Relaxed structures: amorphous La30Hf26Ta22Y22 oxide

A learned potential made each cell by melting and quenching, and DFT then relaxed it at 0 K.

A cell of the glass, with its volume free (Hf9La10O65Ta8Y8), relaxed in r2SCAN+rVV10:
100
Lattice="11.2082 0 0 0 11.2082 0 0 0 11.2082" pbc="T T T"
Y 9.721 11.151 0.045
O 10.105 8.654 0.075
O 8.381 4.318 0.226
O 0.629 5.924 0.229
O 1.871 8.225 0.226
O 0.87 11.201 0.309
O 6.35 2.406 0.394
Ta 7.303 8.66 0.607
O 1.679 3.035 0.666
Y 3.923 8.941 0.704
La 10.759 3.849 0.81
O 8.26 6.945 1.017
O 8.983 1.993 1.061
Hf 4.67 5.427 1.201
Hf 0.203 7.656 1.203
O 7.954 10.246 1.233
Ta 7.5 2.954 1.807
O 2.751 1.172 1.895
O 3.907 7.03 1.892
O 6.199 8.243 2.035
O 6.388 4.599 2.135
O 10.18 11.045 2.288
O 3.736 4.094 2.351
Hf 0.904 11.08 2.383
O 3.626 9.89 2.611
Ta 2.223 2.97 2.667
O 9.028 4.208 2.748
O 10.654 6.541 2.748
O 0.549 8.95 2.81
O 0.921 4.363 2.979
O 0.484 1.888 3.06
O 6.985 1.712 3.159
La 7.634 6.342 3.248
Y 8.232 10.88 3.346
La 4.579 0.674 3.424
Y 4.66 8.255 3.83
O 8.736 8.771 3.84
Hf 10.503 4.742 4.085
Hf 10.432 7.995 4.191
O 6.121 10.165 4.242
O 3.165 2.463 4.269
O 5.6 6.336 4.274
O 1.141 0.001 4.448
O 9.382 6.283 4.94
O 2.733 7.986 4.856
La 4.883 4.344 5.045
O 9.246 0.496 5.132
Hf 11.028 1.488 5.072
O 9.901 3.138 5.078
Hf 1.926 9.642 5.42
O 3.69 10.773 5.44
O 2.852 5.402 5.652
O 11.155 9.008 5.719
O 5.572 1.227 5.753
O 7.165 4.095 5.955
O 0.212 5.1 5.995
Ta 5.681 10.447 6.168
Y 7.593 2.017 6.304
O 5.167 8.587 6.303
O 1.181 2.51 6.408
O 7.438 10.606 6.825
Ta 1.762 4.396 6.862
Y 3.291 7.223 6.914
Y 9.568 10.098 6.863
O 11.027 0.56 7.018
O 3.604 3.491 7.14
La 9.002 5.188 7.091
La 3.377 1.26 7.209
O 2.283 9.351 7.306
O 9.156 7.897 7.55
O 9.387 2.694 7.71
O 5.07 6.169 7.662
O 4.954 10.708 8.019
O 2.237 5.719 8.218
Ta 11.194 2.053 8.31
O 6.346 2.165 8.339
O 0.673 3.789 8.536
La 5.791 8.088 8.651
O 7.376 4.881 8.942
O 1.607 1.05 9.006
La 4.975 4.215 8.959
O 10.273 9.926 9.018
O 0.539 7.606 9.134
Ta 9.912 8.02 9.281
O 3.491 7.896 9.448
La 1.625 9.767 9.438
O 9.607 6.045 9.592
O 3.953 2.088 9.782
La 8.133 2.508 9.778
Y 5.627 0.485 9.902
O 7.878 7.936 9.933
O 7.854 0.287 10.023
O 10.48 1.864 10.058
Hf 2.125 6.463 10.116
Ta 7.891 5.867 10.524
O 3.517 5.161 10.777
O 5.987 6.188 10.846
O 5.838 9.356 10.765
O 3.534 10.853 10.779
Hf 2.465 1.385 10.925

A cell of the glass, with its volume free (Hf9La11O65Ta8Y7), relaxed in r2SCAN+rVV10:
100
Lattice="11.1886 0 0 0 11.1886 0 0 0 11.1886" pbc="T T T"
O 10.128 6.549 0.092
Y 0.333 8.442 0.085
O 2.043 1.055 0.215
Hf 0.007 1.198 0.287
O 5.536 1.497 0.284
O 7.337 6.135 0.466
O 10.383 10.429 0.515
La 7.781 2.211 1.303
O 3.724 5.147 1.314
O 9.213 4.43 1.353
O 0.914 4.788 1.545
O 7.386 11.073 1.548
Ta 8.905 6.358 1.605
Hf 8.809 9.593 1.603
La 3.76 2.43 1.686
O 6.012 3.745 1.705
O 1.824 7.577 1.807
O 5.084 9.727 1.763
O 10.239 8.144 1.969
O 10.551 1.605 2.226
O 7.746 7.88 2.294
Ta 2.332 5.896 2.39
La 5.269 7.485 2.375
O 1.774 2.245 2.944
O 0.935 10.365 3.008
La 10.608 4.011 3.216
Hf 6.189 10.594 3.16
O 9.395 6.031 3.448
O 5.208 1.112 3.461
O 7.974 3.049 3.567
Ta 6.166 3.978 3.646
O 8.402 10.153 3.635
Ta 0.681 0.865 3.654
O 6.46 5.784 3.694
O 3.6 6.526 3.691
Y 0.56 8.238 3.653
O 4.295 3.625 3.804
O 1.148 5.779 3.988
O 6.007 8.864 4.135
La 7.868 7.425 4.84
O 10.275 0.904 4.893
O 10.183 8.796 5.072
O 1.807 0.962 5.217
O 1.826 8.518 5.408
Ta 9.124 10.421 5.433
La 4.149 1.873 5.547
O 6.38 3.402 5.522
O 10.366 3.704 5.622
Y 8.421 2.519 5.742
O 7.637 0.508 5.779
La 2.797 6.03 5.857
O 4.462 10.728 6.132
O 4.449 7.644 6.314
O 7.911 9.275 6.377
O 6.609 6.311 6.618
Hf 3.204 9.267 6.691
O 3.895 4.036 6.757
O 10.146 6.596 6.775
La 0.494 1.21 7.131
O 10.23 10.51 7.079
Ta 10.385 4.829 7.172
Y 0.142 8.563 7.191
Y 6.311 10.625 7.221
O 8.497 4.134 7.448
O 1.082 4.471 7.486
O 5.745 1.807 7.587
Y 6.133 4.173 7.576
O 1.838 10.377 7.723
O 2.051 7.637 7.772
O 9.516 1.837 7.917
Ta 5.541 7.223 7.907
O 2.446 1.871 8.323
Hf 2.861 3.774 8.532
O 4.319 8.875 8.496
O 4.019 6.044 8.564
O 6.794 8.519 8.589
O 6.48 5.849 9.08
O 10.125 4.912 9.165
O 10.398 8.527 9.216
O 6.959 0.172 9.286
Hf 9.178 3.003 9.429
La 9.274 10.631 9.373
O 4.348 0.268 9.511
O 0.294 0.424 9.537
O 4.71 3.447 9.48
La 8.519 7.021 9.52
Hf 2.329 0.049 9.614
Ta 5.708 1.684 9.584
Hf 2.985 7.576 9.617
O 7.216 3.074 9.874
O 2.172 4.238 10.284
O 1.373 6.709 10.354
O 2.261 9.355 10.395
O 10.952 3.023 10.593
O 9.151 1.413 10.742
La 5.709 9.687 10.711
Hf 0.409 4.954 10.795
Y 5.439 5.204 10.938
O 4.662 7.413 10.915
O 8.099 9.013 10.978

A cell of the glass, with its volume free (Hf9La10O65Ta8Y8), relaxed in r2SCAN+rVV10:
100
Lattice="11.3428 0 0 0 11.3428 0 0 0 11.3428" pbc="T T T"
Ta 5.064 4.609 0.143
O 0.381 2.46 0.161
Hf 11.135 7.083 0.159
Y 7.399 2.407 0.343
O 9.065 3.801 0.404
O 3.276 5.376 0.63
O 5.727 6.327 0.601
O 4.065 2.949 0.747
O 5.062 9.506 0.698
O 8.944 1.002 1.012
O 1.633 10.811 0.953
Y 1.864 3.712 1.221
O 9.513 6.728 1.218
O 1.405 7.764 1.292
O 10.585 9.118 1.365
La 3.809 7.453 1.518
O 6.177 4.01 1.671
O 6.045 1.048 1.789
O 7.867 10.019 2.037
Y 10.213 2.786 2.133
Ta 1.015 9.523 2.073
O 0.321 4.663 2.362
Hf 4.939 2.621 2.583
Hf 7.906 0.523 2.78
O 0.963 2.028 2.813
O 7.922 2.611 2.797
La 4.737 10.546 2.869
La 8.966 8.121 2.988
O 2.707 9.176 3.055
O 3.622 1.154 3.242
O 3.131 3.613 3.295
O 9.785 0.945 3.566
O 4.588 6.605 3.668
O 0.203 10.089 3.786
O 10.905 7.306 3.87
O 9.713 4.033 4.048
O 7.493 6.233 4.004
Hf 7.645 4.174 4.083
Ta 2.113 2.123 4.246
Hf 0.045 5.432 4.213
O 6.511 0.374 4.356
O 5.622 3.392 4.37
O 5.897 9.107 4.363
O 1.846 6.207 4.787
O 8.918 9.907 4.758
Hf 5.994 7.169 4.94
Y 3.633 5.003 5.03
Ta 10.317 11.248 5.038
La 1.333 8.379 5.197
O 0.61 1.077 5.311
O 1.578 3.573 5.465
Hf 7.082 10.17 5.623
O 3.164 1.175 5.719
O 7.746 3.879 6.001
Y 5.321 1.755 6.081
O 10.583 5.489 6.076
O 9.155 0.792 6.279
O 5.074 6.18 6.34
O 2.916 9.8 6.279
La 9.964 3.218 6.489
O 7.054 8.354 6.585
O 11.286 10.31 6.561
Hf 1.788 0.069 6.76
O 3.983 3.638 6.855
O 6.28 11.224 7.02
O 0.93 8.137 7.603
Hf 2.137 3.54 7.74
O 9.688 7.997 7.838
O 6.281 2.327 7.867
La 6.106 4.561 7.924
O 1.735 1.604 8.037
Y 11.136 6.285 7.962
O 0.152 4 8.094
O 2.159 5.731 8.099
Y 7.895 0.93 8.276
La 3.278 8.743 8.334
Ta 7.852 8.258 8.446
Ta 10.958 9.564 8.472
O 8.848 10.123 8.485
O 7.545 6.418 8.623
O 1.584 10.361 8.576
O 9.127 2.652 8.764
O 5.804 9.001 9.015
O 10.838 11.154 9.647
O 2.446 3.603 9.738
O 4.503 5.288 9.668
O 3.975 10.927 9.82
Ta 2.618 5.649 9.948
O 10.096 5.943 9.965
Y 10.552 3.683 10.106
O 11.068 8.517 10.078
O 6.957 0.249 10.344
La 1.635 0.755 10.294
O 2.889 7.506 10.261
O 6.528 3.983 10.373
O 7.948 8.421 10.377
Ta 5.573 10.261 10.386
O 0.955 5.432 10.965
La 7.984 5.982 11.012
La 9.186 10.322 11.203

A cell of the glass, with its volume free (Hf9La10O65Ta8Y8), relaxed in r2SCAN+rVV10:
100
Lattice="11.056 0 0 0 11.056 0 0 0 11.056" pbc="T T T"
O 10.293 0.431 0.312
O 2.312 2.325 0.62
O 2.35 5.288 0.57
La 4.219 0.849 0.701
Ta 0.411 5.226 0.71
O 9.449 5.399 0.784
O 0.194 7.134 0.849
O 10.951 3.158 0.97
O 7.91 9.419 0.982
O 1.786 10.818 0.957
Hf 9.034 7.553 1.178
O 4.903 3.007 1.341
Hf 8.96 3.354 1.346
Ta 0.862 1.334 1.484
O 4.018 8.645 1.455
O 7.121 4.318 1.666
O 8.043 1.597 1.798
Y 2.369 7.293 1.926
O 10.278 9.157 1.898
Hf 9.008 10.904 1.858
O 7.19 7.017 2.018
La 3.093 3.963 2.62
O 0.934 5.173 2.613
O 5.156 0.322 2.849
O 10.575 0.714 2.893
La 5.883 9.091 2.867
O 1.651 2.059 3.072
O 3.843 6.248 3.078
La 6.349 2.44 3.247
O 8.973 4.199 3.24
Ta 7.554 5.585 3.259
O 9.337 6.999 3.322
O 8.426 9.991 3.704
O 1.023 7.955 3.794
Hf 10.07 8.802 3.921
O 5.981 4.841 3.953
O 2.254 10.702 4.064
O 4.176 2.698 4.421
La 10.827 5.367 4.576
O 6.482 7.232 4.747
O 3.687 8.264 4.785
Y 4.082 0.556 4.888
Y 0.542 1.156 4.85
Hf 4.488 6.237 4.991
Ta 2.008 9.103 5.034
O 7.549 1.776 5.083
O 2.914 4.849 5.092
O 8.35 5.519 5.197
O 0.031 9.958 5.245
O 5.614 10.128 5.334
O 10.896 3.196 5.441
O 9.365 8.198 5.935
Ta 3.714 3.478 6.22
Ta 7.808 7.149 6.195
La 7.646 10.816 6.161
O 2.221 2.073 6.372
O 5.23 4.679 6.392
O 2.912 10.485 6.539
La 7.767 3.506 6.574
O 4.914 1.926 6.743
O 1.399 8.376 6.697
O 0.379 5.49 6.868
O 11.046 0.676 7.027
O 4.104 6.939 6.994
O 6.829 8.391 7.232
Y 4.636 9.113 7.164
Hf 0.552 3.54 7.273
Hf 10.822 9.602 7.469
O 7.769 5.928 7.649
O 2.662 4.244 7.745
O 7.675 1.486 7.861
O 9.714 3.552 8.02
Hf 2.194 0.647 8.123
O 9.042 10.147 8.243
O 5.917 10.728 8.161
La 1.725 6.726 8.295
Ta 5.766 1.572 8.532
O 6.264 3.49 8.543
Y 5.503 5.704 8.483
O 1.065 2.271 8.88
O 0.023 8.153 8.865
O 0.767 10.587 9.033
La 9.781 1.402 9.127
O 3.732 1.628 9.125
O 3.353 9.988 9.138
O 5.116 7.811 9.4
Y 8.974 5.324 9.525
La 7.317 9.157 9.636
O 0.463 4.977 9.828
Y 2.6 3.61 9.948
O 4.498 4.592 10.057
O 6.935 5.558 10.175
O 8.897 7.572 10.285
O 6.071 1.683 10.412
O 8.368 3.278 10.497
Ta 4.038 8.858 10.497
O 2.302 7.994 10.672
Hf 6.199 3.796 10.848
Y 0.467 9.277 10.785
O 5.473 10.03 10.978
